Relaxed structures from a DFT study of an adlayer of CH2CHCH2 on Al/Ir-terminated IrAl(110)

They can include metastable forms and reference structures, such as a clean host or a free molecule. Learned potentials proposed many of the starting structures, and made any amorphous part.

A slab (Al32C24H40Ir32), relaxed in rev-vdW-DF2 with the first 32 atoms held:
128
Lattice="10.4141 0 0 -3.4714 9.8185 0 0 0 25" pbc="T T F"
Ir 0.868 1.227 6
Al 3.471 1.227 6
Ir 6.075 1.227 6
Al 8.678 1.227 6
Al 0 3.682 6
Ir 2.603 3.682 6
Al 5.207 3.682 6
Ir 7.81 3.682 6
Ir -0.868 6.136 6
Al 1.736 6.136 6
Ir 4.339 6.136 6
Al 6.943 6.136 6
Al -1.736 8.591 6
Ir 0.868 8.591 6
Al 3.471 8.591 6
Ir 6.075 8.591 6
Al 0 0 8.126
Ir 2.603 0 8.126
Al 5.207 0 8.126
Ir 7.81 0 8.126
Ir -0.868 2.455 8.126
Al 1.736 2.455 8.126
Ir 4.339 2.455 8.126
Al 6.943 2.455 8.126
Al -1.736 4.909 8.126
Ir 0.868 4.909 8.126
Al 3.471 4.909 8.126
Ir 6.075 4.909 8.126
Ir -2.603 7.364 8.126
Al 0 7.364 8.126
Ir 2.603 7.364 8.126
Al 5.207 7.364 8.126
Ir 0.89 1.214 10.214
Ir 7.829 3.685 10.193
Ir 4.36 6.114 10.195
Ir -0.892 6.159 10.21
Ir 0.877 8.569 10.191
Ir 6.049 8.619 10.222
Al 3.499 1.236 10.34
Ir 6.073 1.233 10.255
Al 8.687 1.229 10.289
Al 0.008 3.68 10.293
Ir 2.623 3.663 10.265
Al 5.218 3.668 10.326
Al 1.728 6.099 10.286
Al 6.955 6.162 10.288
Al -1.731 8.604 10.299
Al 3.464 8.554 10.266
Al 7.034 2.537 12.348
Al 1.711 9.705 12.303
Ir 2.692 0.006 12.446
Ir -0.842 2.402 12.4
Al 1.747 2.404 12.386
Al -1.712 4.901 12.372
Ir 0.875 4.854 12.363
Al 3.529 4.899 12.395
Ir 6.14 4.941 12.398
Ir 2.644 7.243 12.376
Al 5.226 7.334 12.356
Ir -2.54 7.397 12.358
Al 0.039 7.357 12.373
Al -3.438 9.816 12.406
Ir 4.313 9.757 12.363
Ir 4.441 2.493 12.558
C 6.429 0.441 14.037
C 5.857 1.814 14.134
C -0.038 5.519 14.287
H 0.006 6.629 14.348
C 7.073 8.153 14.286
H 2.156 9.531 14.275
H 6.631 2.55 14.445
H 2.276 3.049 14.414
C 3.343 3.346 14.397
H 3.244 4.464 14.358
H -1.142 5.404 14.378
H 5.994 7.971 14.429
H 7.066 9.272 14.402
C 2.636 7.111 14.545
C 4.234 9.795 14.502
C -0.807 2.454 14.569
C 6.23 5.047 14.578
C 2.873 0.047 14.652
H -0.435 3.469 14.707
H 6.503 6.097 14.682
H 1.811 6.467 14.835
H 8.389 0.689 14.935
H 3.027 1.092 14.921
H 2.313 8.105 14.858
H -1.625 9.594 14.912
H 5.179 1.813 14.993
H 8.596 2.431 14.983
H 5.215 4.957 14.959
H 4.25 8.832 15
H 1.117 1.566 15.104
H 8.198 4.252 15.143
H 4.784 6.96 15.133
C 0.074 1.631 15.417
H -1.623 7.32 15.428
H 0.194 7.953 15.406
C 7.178 4.375 15.499
C 3.762 6.759 15.456
C -2.651 7.662 15.526
C 0.26 9.037 15.527
H 1.504 4.515 15.567
C 0.54 5.023 15.595
C 3.855 3.159 15.79
H 4.89 3.426 15.97
C 1.029 9.457 16.547
C -0.249 1.086 16.602
C 3.61 6.291 16.704
C 7.195 7.638 16.738
H 4.618 0.693 16.795
H 2.069 2.541 16.804
C 6.978 4.04 16.786
C -0.039 5.199 16.791
C 3.123 2.816 16.859
H -1.009 5.687 16.906
H 6.162 7.954 16.9
H 9.145 1.13 16.998
H 2.626 6.069 17.12
H 0.498 0.58 17.215
H 1.566 8.735 17.168
H 6.025 4.176 17.301
H 4.475 6.113 17.346
H 7.803 3.645 17.384
H 7.748 7.288 17.613
H 0.441 4.83 17.7
H 3.582 2.801 17.852
